Relaxed point defects in LaBiSe3 (Pnma)

Each is one defect in a periodic cell, named by the atoms that it adds and removes. Nearby atoms may have rearranged, and its site needn't be the most stable one. Unless it was free, the lattice is the bulk crystal's, which may come from another functional.

One Se vacancy (Bi12La12Se35), relaxed in r2SCAN+rVV10:
59
Lattice="0 0 11.1423 12.0882 0 0 12.0882 12.4765 11.1423" pbc="T T T"
Bi 6.344 1.399 1.976
Se 2.704 1.055 2.173
Se 8.787 1.107 3.248
Bi 12.355 1.053 3.403
Se 5.555 3.12 4.14
Se 13.514 3.12 5.131
La 3.752 0.995 5.449
La 15.84 5.244 5.449
La 8.348 3.12 5.479
Se 10.544 1.054 6.107
Se 10.544 5.186 6.107
Se 6.536 1.05 6.908
Se 6.536 5.19 6.908
Se 3.379 3.12 7.664
Bi 11.811 7.31 7.737
Bi 11.618 3.12 7.827
Se 15.443 7.249 7.772
Bi 5.778 3.12 8.844
Se 9.39 7.282 8.977
Bi 17.927 7.277 8.961
Se 9.18 3.12 9.248
Se 12.575 1.039 9.711
Se 12.575 5.201 9.711
Se 12.553 9.358 9.727
Se 4.592 1.088 10.585
Se 16.68 5.151 10.585
Se 16.704 9.358 10.594
La 14.384 3.12 11.081
La 14.433 7.276 11.057
La 14.433 11.44 11.057
La 9.853 0.945 11.244
La 9.853 5.295 11.244
La 9.715 9.358 11.203
Se 7.503 7.218 11.65
Se 19.592 11.498 11.65
Se 11.606 3.12 12.538
Se 11.66 7.313 12.534
Se 11.66 11.403 12.534
Bi 6.344 4.841 13.118
Se 14.792 5.185 13.316
Se 14.831 9.358 13.272
Bi 18.338 9.358 13.352
Se 8.787 5.133 14.39
Bi 12.355 5.187 14.545
Bi 12.407 9.358 14.529
Se 20.853 9.358 14.459
Se 17.642 7.327 15.305
Se 17.642 11.39 15.305
Se 13.559 7.277 16.191
Se 13.559 11.439 16.191
La 8.315 7.275 16.659
La 15.882 9.358 16.716
La 20.403 11.441 16.659
Se 10.595 9.358 17.197
Se 18.672 9.358 18.154
Bi 11.811 11.407 18.879
Se 15.443 11.467 18.914
Bi 17.927 11.44 20.104
Se 21.478 11.434 20.119
